Relaxed structures from a DFT study of these cases:
- H2 adsorbed on a full inhibitor layer of 1,2,4-triazole (bound by triazole + OH* → C2H2N3* + H2O; 2.7 per nm²) on amorphous Al2O3 with 7.2 OH per nm²
- the reaction C2H2N3* + H2 → triazole + H* at a full inhibitor layer of 1,2,4-triazole (bound by triazole + OH* → C2H2N3* + H2O; 2.7 per nm²) on amorphous Al2O3 with 7.2 OH per nm²

They can include metastable forms and reference structures, such as a clean host or a free molecule. Learned potentials proposed many of the starting structures, and made any amorphous part.

A slab (Al36C6H17N9O58), relaxed in r2SCAN+rVV10 with the first 52 atoms held:
126
Lattice="10.3634 0 0 -0.0736 10.699 0 0 0 30" pbc="T T F"
H 0.559 4.656 6
H 9.607 0.713 6.199
H 5.632 10.403 6.731
O 0.467 5.129 6.829
O 9.748 10.666 6.761
H 9.216 6.821 7.071
O 5.081 10.394 7.52
H 5.85 3.325 7.611
H 1.074 0.032 7.696
O 8.667 6.339 7.703
O 9.895 2.857 7.856
O 7.309 9.059 7.923
O 7.394 1.112 8.008
O 5.21 2.731 8.013
O 2.407 3.369 8.13
Al 9.449 4.684 8.081
Al 1.776 5.05 8.104
O 2.843 6.349 8.106
Al 8.641 10.293 8.097
O 1.708 0.529 8.281
Al 1.059 2.227 8.485
Al 5.694 1.061 8.626
O 7.882 4.029 8.639
O 9.609 8.793 8.656
Al 8.473 2.212 8.85
Al 5.698 9.097 8.78
Al 8.071 7.672 8.858
O 3.776 9.044 9.201
Al 3.864 3.176 9.336
O 0.419 4.942 9.326
O 9.387 0.712 9.424
Al 3.141 7.388 9.432
O 4.031 1.361 9.509
O 6.329 7.542 9.528
Al 2.936 10.63 9.5
O 5.972 10.427 9.972
Al 6.879 4.149 10.114
O 0.801 2.328 10.245
O 5.134 4.168 10.174
Al 10.305 8.272 10.16
O 1.593 7.613 10.329
O 9.011 7.104 10.36
O 7.605 2.534 10.503
O 2.728 4.054 10.619
Al 0.226 0.58 10.739
O 4.096 6.629 10.674
Al 0.954 4.024 10.781
O 1.936 10.629 10.955
O 7.274 5.504 11.122
Al 5.875 6.843 11.183
O 9.971 9.604 11.252
Al 4.009 4.947 11.604
Al 5.896 10.132 11.641
Al 8.884 5.927 11.688
O 10.09 4.592 11.955
Al 8.011 1.816 12.097
Al 1.989 7.289 12.097
O 6.381 8.436 12.147
O 9.734 1.311 12.197
O 4.402 10.54 12.503
O 6.931 0.517 12.581
O 2.491 5.665 12.582
O 5.236 5.977 12.625
O 0.284 7.511 12.738
Al 2.562 10.442 12.709
O 4.522 3.569 12.756
Al 10.089 9.206 12.918
O 2.745 8.56 13.059
O 7.603 3.1 13.197
O 2.312 1.495 13.302
O 8.677 6.015 13.489
O 0.888 10.291 13.553
Al 0.399 1.284 13.692
Al 3.503 2.623 13.848
Al 6.003 3.343 13.789
Al 9.805 4.427 13.819
Al 7.042 8.492 13.808
O 8.779 8.848 14.04
Al 5.314 0.223 14.07
O 0.179 2.913 14.311
Al 2.346 5.356 14.332
Al 5.149 6.14 14.332
O 5.08 1.91 14.502
Al 10.05 7.066 14.495
O 0.646 5.567 14.567
O 6.522 7.145 14.776
O 6.537 9.903 14.766
O 2.884 3.836 14.919
O 6.086 4.732 14.916
O 3.524 6.638 14.881
Al 2.867 8.381 14.906
O 3.733 10.086 14.89
O 9.339 0.9 14.967
Al 7.687 5.676 15.052
O 1.017 8.136 15.238
O 8.728 4.252 15.324
Al 8.164 10.337 15.506
Al 9.286 2.6 15.647
H 3.581 10.382 15.833
O 8.907 6.775 15.901
H 1.98 3.225 16.037
H 0.739 8.547 16.068
H 8.699 7.633 16.354
O 8.783 9.21 16.711
N 7.315 0.869 16.754
N 7.743 2.163 16.771
N 3.13 8.522 16.843
N 1.568 2.776 16.919
N 0.247 2.528 17.1
N 3.139 9.783 17.388
C 6.198 0.846 17.48
C 6.853 2.828 17.512
H 8.659 9.44 17.633
H 5.543 10.645 17.623
H 6.937 3.886 17.7
H 3.097 6.594 17.728
C 3.11 7.664 17.87
N 5.876 2.046 17.978
C 2.213 2.415 18.026
H 3.287 2.503 18.128
C 0.184 2.02 18.333
C 3.13 9.576 18.701
H 9.61 1.719 18.774
N 1.372 1.933 18.94
N 3.115 8.275 19.052
H 3.124 10.392 19.408

A slab (Al36C6H19N9O58), relaxed in r2SCAN+rVV10 with the first 52 atoms held:
128
Lattice="10.3634 0 0 -0.0736 10.699 0 0 0 30" pbc="T T F"
H 0.559 4.656 6
H 9.607 0.713 6.199
H 5.632 10.403 6.731
O 0.467 5.129 6.829
O 9.748 10.666 6.761
H 9.216 6.821 7.071
O 5.081 10.394 7.52
H 5.85 3.325 7.611
H 1.074 0.032 7.696
O 8.667 6.339 7.703
O 9.895 2.857 7.856
O 7.309 9.059 7.923
O 7.394 1.112 8.008
O 5.21 2.731 8.013
O 2.407 3.369 8.13
Al 9.449 4.684 8.081
Al 1.776 5.05 8.104
O 2.843 6.349 8.106
Al 8.641 10.293 8.097
O 1.708 0.529 8.281
Al 1.059 2.227 8.485
Al 5.694 1.061 8.626
O 7.882 4.029 8.639
O 9.609 8.793 8.656
Al 8.473 2.212 8.85
Al 5.698 9.097 8.78
Al 8.071 7.672 8.858
O 3.776 9.044 9.201
Al 3.864 3.176 9.336
O 0.419 4.942 9.326
O 9.387 0.712 9.424
Al 3.141 7.388 9.432
O 4.031 1.361 9.509
O 6.329 7.542 9.528
Al 2.936 10.63 9.5
O 5.972 10.427 9.972
Al 6.879 4.149 10.114
O 0.801 2.328 10.245
O 5.134 4.168 10.174
Al 10.305 8.272 10.16
O 1.593 7.613 10.329
O 9.011 7.104 10.36
O 7.605 2.534 10.503
O 2.728 4.054 10.619
Al 0.226 0.58 10.739
O 4.096 6.629 10.674
Al 0.954 4.024 10.781
O 1.936 10.629 10.955
O 7.274 5.504 11.122
Al 5.875 6.843 11.183
O 9.971 9.604 11.252
Al 4.009 4.947 11.604
Al 5.89 10.132 11.644
Al 8.885 5.928 11.687
O 10.087 4.59 11.953
Al 8.011 1.814 12.096
Al 1.993 7.29 12.099
O 9.736 1.31 12.201
O 6.38 8.438 12.153
O 4.397 10.537 12.523
O 6.929 0.515 12.578
O 2.491 5.664 12.579
O 5.236 5.975 12.623
O 0.284 7.501 12.723
Al 2.555 10.437 12.694
O 4.521 3.564 12.76
Al 10.096 9.195 12.914
O 2.739 8.567 13.067
O 7.603 3.096 13.197
O 2.321 1.479 13.318
O 8.674 6.015 13.485
O 0.886 10.287 13.551
Al 0.403 1.281 13.698
Al 6.005 3.338 13.791
Al 9.804 4.426 13.813
Al 7.054 8.494 13.812
Al 3.509 2.614 13.856
O 8.795 8.823 14.039
Al 5.328 0.21 14.084
O 0.184 2.914 14.309
Al 2.345 5.351 14.327
Al 5.148 6.141 14.331
O 5.086 1.901 14.508
Al 10.04 7.064 14.487
O 0.644 5.566 14.562
O 6.52 7.148 14.774
O 6.577 9.915 14.772
O 2.88 3.83 14.918
O 6.085 4.732 14.913
O 3.521 6.633 14.874
Al 2.866 8.373 14.922
O 9.359 0.903 14.988
Al 7.684 5.677 15.049
O 3.836 9.998 14.963
O 1.01 8.124 15.225
O 8.726 4.255 15.314
Al 8.177 10.348 15.532
Al 9.296 2.614 15.652
O 8.905 6.766 15.903
H 3.851 10.201 15.945
H 1.988 3.249 16.045
H 0.716 8.584 16.023
H 8.702 7.623 16.357
H 0.761 10.684 16.634
O 8.806 9.204 16.712
N 7.348 0.881 16.787
N 7.761 2.179 16.777
N 1.561 2.841 16.943
N 3.042 8.465 16.888
H 1.417 10.621 16.987
N 0.236 2.62 17.122
C 6.248 0.854 17.538
C 6.879 2.844 17.525
N 3.552 9.583 17.488
H 8.739 9.438 17.639
H 6.954 3.906 17.696
H 2.116 6.727 17.689
H 5.605 10.649 17.695
C 2.582 7.684 17.876
N 5.921 2.059 18.024
C 2.189 2.531 18.076
H 3.262 2.614 18.187
C 0.152 2.181 18.382
H 9.57 1.912 18.826
C 3.359 9.387 18.787
N 1.331 2.111 19.005
N 2.76 8.217 19.082
H 3.651 10.117 19.528

A slab (Al36C6H19N9O58), relaxed in r2SCAN+rVV10 with the first 52 atoms held:
128
Lattice="10.3634 0 0 -0.0736 10.699 0 0 0 30" pbc="T T F"
H 0.559 4.656 6
H 9.607 0.713 6.199
H 5.632 10.403 6.731
O 0.467 5.129 6.829
O 9.748 10.666 6.761
H 9.216 6.821 7.071
O 5.081 10.394 7.52
H 5.85 3.325 7.611
H 1.074 0.032 7.696
O 8.667 6.339 7.703
O 9.895 2.857 7.856
O 7.309 9.059 7.923
O 7.394 1.112 8.008
O 5.21 2.731 8.013
O 2.407 3.369 8.13
Al 9.449 4.684 8.081
Al 1.776 5.05 8.104
O 2.843 6.349 8.106
Al 8.641 10.293 8.097
O 1.708 0.529 8.281
Al 1.059 2.227 8.485
Al 5.694 1.061 8.626
O 7.882 4.029 8.639
O 9.609 8.793 8.656
Al 8.473 2.212 8.85
Al 5.698 9.097 8.78
Al 8.071 7.672 8.858
O 3.776 9.044 9.201
Al 3.864 3.176 9.336
O 0.419 4.942 9.326
O 9.387 0.712 9.424
Al 3.141 7.388 9.432
O 4.031 1.361 9.509
O 6.329 7.542 9.528
Al 2.936 10.63 9.5
O 5.972 10.427 9.972
Al 6.879 4.149 10.114
O 0.801 2.328 10.245
O 5.134 4.168 10.174
Al 10.305 8.272 10.16
O 1.593 7.613 10.329
O 9.011 7.104 10.36
O 7.605 2.534 10.503
O 2.728 4.054 10.619
Al 0.226 0.58 10.739
O 4.096 6.629 10.674
Al 0.954 4.024 10.781
O 1.936 10.629 10.955
O 7.274 5.504 11.122
Al 5.875 6.843 11.183
O 9.971 9.604 11.252
Al 4.009 4.947 11.604
Al 5.897 10.133 11.642
Al 8.884 5.927 11.688
O 10.089 4.592 11.955
Al 8.012 1.816 12.096
Al 1.989 7.288 12.097
O 6.38 8.436 12.147
O 9.736 1.312 12.197
O 4.402 10.539 12.506
O 6.934 0.515 12.58
O 2.491 5.665 12.583
O 5.236 5.977 12.625
O 0.282 7.508 12.735
Al 2.562 10.44 12.706
O 4.522 3.568 12.756
Al 10.09 9.203 12.917
O 2.743 8.559 13.06
O 7.604 3.1 13.197
O 2.313 1.493 13.304
O 8.676 6.014 13.489
O 0.888 10.29 13.552
Al 0.4 1.284 13.691
Al 3.505 2.621 13.848
Al 6.004 3.341 13.79
Al 9.804 4.425 13.818
Al 7.042 8.491 13.807
O 8.779 8.847 14.038
Al 5.313 0.219 14.074
O 0.18 2.913 14.31
Al 2.345 5.355 14.332
Al 5.148 6.139 14.333
O 5.081 1.907 14.502
Al 10.047 7.063 14.494
O 0.645 5.566 14.567
O 6.521 7.144 14.776
O 6.541 9.902 14.766
O 2.884 3.836 14.919
O 6.085 4.731 14.915
O 3.523 6.639 14.883
Al 2.864 8.381 14.909
O 3.742 10.076 14.899
O 9.342 0.9 14.966
Al 7.686 5.675 15.053
O 1.011 8.136 15.234
O 8.727 4.251 15.325
Al 8.17 10.333 15.503
Al 9.288 2.6 15.647
H 3.596 10.37 15.845
O 8.905 6.774 15.901
H 1.986 3.224 16.035
H 0.723 8.56 16.053
H 8.702 7.633 16.355
O 8.8 9.211 16.706
N 7.319 0.865 16.753
N 7.749 2.158 16.776
N 1.571 2.775 16.917
N 3.102 8.525 16.851
N 0.249 2.534 17.099
N 3.144 9.787 17.392
C 6.207 0.838 17.484
C 6.863 2.819 17.524
H 8.688 9.447 17.628
H 5.55 10.638 17.624
H 6.95 3.877 17.718
H 2.95 6.605 17.744
C 3.006 7.675 17.881
N 5.887 2.036 17.991
C 2.214 2.415 18.026
H 3.288 2.499 18.129
C 0.183 2.032 18.335
C 3.077 9.589 18.704
H 9.608 1.735 18.776
N 1.37 1.942 18.942
N 2.994 8.292 19.06
H 3.079 10.409 19.407
H 8.193 10.177 19.659
H 8.883 9.94 19.807

A slab (Al36C6H17N9O58), relaxed in r2SCAN+rVV10 with the first 52 atoms held:
126
Lattice="10.3634 0 0 -0.0736 10.699 0 0 0 30" pbc="T T F"
H 0.559 4.656 6
H 9.607 0.713 6.199
H 5.632 10.403 6.731
O 0.467 5.129 6.829
O 9.748 10.666 6.761
H 9.216 6.821 7.071
O 5.081 10.394 7.52
H 5.85 3.325 7.611
H 1.074 0.032 7.696
O 8.667 6.339 7.703
O 9.895 2.857 7.856
O 7.309 9.059 7.923
O 7.394 1.112 8.008
O 5.21 2.731 8.013
O 2.407 3.369 8.13
Al 9.449 4.684 8.081
Al 1.776 5.05 8.104
O 2.843 6.349 8.106
Al 8.641 10.293 8.097
O 1.708 0.529 8.281
Al 1.059 2.227 8.485
Al 5.694 1.061 8.626
O 7.882 4.029 8.639
O 9.609 8.793 8.656
Al 8.473 2.212 8.85
Al 5.698 9.097 8.78
Al 8.071 7.672 8.858
O 3.776 9.044 9.201
Al 3.864 3.176 9.336
O 0.419 4.942 9.326
O 9.387 0.712 9.424
Al 3.141 7.388 9.432
O 4.031 1.361 9.509
O 6.329 7.542 9.528
Al 2.936 10.63 9.5
O 5.972 10.427 9.972
Al 6.879 4.149 10.114
O 0.801 2.328 10.245
O 5.134 4.168 10.174
Al 10.305 8.272 10.16
O 1.593 7.613 10.329
O 9.011 7.104 10.36
O 7.605 2.534 10.503
O 2.728 4.054 10.619
Al 0.226 0.58 10.739
O 4.096 6.629 10.674
Al 0.954 4.024 10.781
O 1.936 10.629 10.955
O 7.274 5.504 11.122
Al 5.875 6.843 11.183
O 9.971 9.604 11.252
Al 4.009 4.947 11.604
Al 5.896 10.132 11.642
Al 8.885 5.928 11.688
O 10.089 4.592 11.955
Al 8.011 1.816 12.097
Al 1.989 7.288 12.097
O 6.381 8.436 12.147
O 9.735 1.311 12.197
O 4.402 10.538 12.506
O 6.932 0.516 12.581
O 2.491 5.665 12.583
O 5.235 5.978 12.625
O 0.281 7.507 12.733
Al 2.562 10.44 12.708
O 4.522 3.568 12.756
Al 10.091 9.202 12.917
O 2.741 8.56 13.061
O 7.604 3.1 13.197
O 2.313 1.493 13.304
O 8.675 6.013 13.489
O 0.887 10.29 13.553
Al 0.399 1.283 13.692
Al 3.505 2.621 13.849
Al 6.004 3.341 13.789
Al 9.802 4.424 13.817
Al 7.043 8.491 13.808
O 8.78 8.842 14.038
Al 5.315 0.219 14.073
O 0.179 2.913 14.311
Al 2.344 5.355 14.332
Al 5.146 6.14 14.333
O 5.082 1.908 14.502
Al 10.045 7.063 14.493
O 0.643 5.565 14.565
O 6.52 7.145 14.775
O 6.544 9.903 14.768
O 2.884 3.836 14.918
O 6.084 4.731 14.915
O 3.521 6.639 14.883
Al 2.863 8.381 14.91
O 3.745 10.075 14.898
O 9.341 0.9 14.967
Al 7.684 5.674 15.052
O 1.01 8.134 15.233
O 8.726 4.25 15.324
Al 8.169 10.335 15.509
Al 9.286 2.6 15.648
H 3.602 10.368 15.846
O 8.903 6.771 15.901
H 1.981 3.225 16.036
H 0.721 8.558 16.052
H 8.7 7.629 16.355
O 8.811 9.211 16.707
N 7.322 0.864 16.761
N 7.745 2.16 16.772
N 1.567 2.781 16.919
N 3.1 8.529 16.852
N 0.246 2.536 17.101
N 3.156 9.792 17.39
C 6.207 0.839 17.489
C 6.854 2.824 17.511
H 8.711 9.444 17.631
H 5.554 10.638 17.636
H 6.934 3.883 17.696
H 2.938 6.612 17.751
C 3.001 7.682 17.885
N 5.88 2.041 17.982
C 2.211 2.431 18.031
H 3.285 2.52 18.134
C 0.181 2.041 18.34
C 3.093 9.598 18.702
H 9.606 1.745 18.782
N 1.368 1.96 18.949
N 2.999 8.303 19.062
H 3.106 10.419 19.404

A slab (Al36C4H16N6O58), relaxed in r2SCAN+rVV10 with the first 52 atoms held:
120
Lattice="10.3634 0 0 -0.0736 10.699 0 0 0 30" pbc="T T F"
H 0.559 4.656 6
H 9.607 0.713 6.199
H 5.632 10.403 6.731
O 0.467 5.129 6.829
O 9.748 10.666 6.761
H 9.216 6.821 7.071
O 5.081 10.394 7.52
H 5.85 3.325 7.611
H 1.074 0.032 7.696
O 8.667 6.339 7.703
O 9.895 2.857 7.856
O 7.309 9.059 7.923
O 7.394 1.112 8.008
O 5.21 2.731 8.013
O 2.407 3.369 8.13
Al 9.449 4.684 8.081
Al 1.776 5.05 8.104
O 2.843 6.349 8.106
Al 8.641 10.293 8.097
O 1.708 0.529 8.281
Al 1.059 2.227 8.485
Al 5.694 1.061 8.626
O 7.882 4.029 8.639
O 9.609 8.793 8.656
Al 8.473 2.212 8.85
Al 5.698 9.097 8.78
Al 8.071 7.672 8.858
O 3.776 9.044 9.201
Al 3.864 3.176 9.336
O 0.419 4.942 9.326
O 9.387 0.712 9.424
Al 3.141 7.388 9.432
O 4.031 1.361 9.509
O 6.329 7.542 9.528
Al 2.936 10.63 9.5
O 5.972 10.427 9.972
Al 6.879 4.149 10.114
O 0.801 2.328 10.245
O 5.134 4.168 10.174
Al 10.305 8.272 10.16
O 1.593 7.613 10.329
O 9.011 7.104 10.36
O 7.605 2.534 10.503
O 2.728 4.054 10.619
Al 0.226 0.58 10.739
O 4.096 6.629 10.674
Al 0.954 4.024 10.781
O 1.936 10.629 10.955
O 7.274 5.504 11.122
Al 5.875 6.843 11.183
O 9.971 9.604 11.252
Al 4.009 4.947 11.604
Al 8.896 5.924 11.704
Al 5.903 10.152 11.651
O 10.037 4.508 11.958
Al 8.027 1.844 12.092
Al 1.988 7.248 12.069
O 9.755 1.346 12.184
O 6.346 8.463 12.182
O 4.397 10.56 12.512
O 6.922 0.578 12.566
O 2.465 5.626 12.572
O 5.219 5.984 12.622
O 0.272 7.408 12.655
Al 2.574 10.409 12.685
O 4.541 3.571 12.766
Al 10.096 9.133 12.914
O 2.728 8.534 13.028
O 7.683 3.156 13.225
O 2.289 1.514 13.275
O 8.576 5.897 13.505
O 0.903 10.262 13.528
Al 0.469 1.271 13.61
Al 3.502 2.631 13.841
Al 6.028 3.342 13.817
Al 9.542 4.256 13.824
Al 7.036 8.514 13.856
O 8.785 8.551 13.894
Al 5.284 0.223 14.099
Al 2.219 5.314 14.31
Al 5.078 6.145 14.324
Al 9.931 6.974 14.411
H 9.339 0.31 14.54
O 5.061 1.915 14.508
O 10.236 2.674 14.484
O 0.497 5.417 14.517
O 6.427 7.176 14.808
O 6.57 9.985 14.785
O 2.758 3.786 14.894
O 6.019 4.743 14.918
O 3.43 6.594 14.868
Al 2.8 8.343 14.876
O 3.726 10.039 14.884
Al 7.59 5.719 15.12
O 0.947 8.037 15.136
O 8.585 4.28 15.471
Al 8.064 10.641 15.61
H 3.58 10.317 15.84
Al 9.115 2.701 15.913
O 8.844 6.806 15.911
H 0.666 8.416 15.979
H 1.846 3.286 16.069
O 7.986 1.499 16.315
H 8.627 7.697 16.279
O 8.626 9.36 16.676
N 2.957 8.529 16.819
N 1.456 2.929 17.006
N 0.154 2.638 17.255
N 3.082 9.79 17.347
H 8.566 9.513 17.621
H 2.676 6.632 17.731
C 2.8 7.698 17.858
C 2.149 2.644 18.104
H 3.218 2.777 18.158
C 0.155 2.189 18.513
C 2.995 9.612 18.659
H 9.607 1.868 18.994
N 2.819 8.327 19.029
N 1.366 2.179 19.075
H 3.053 10.434 19.355
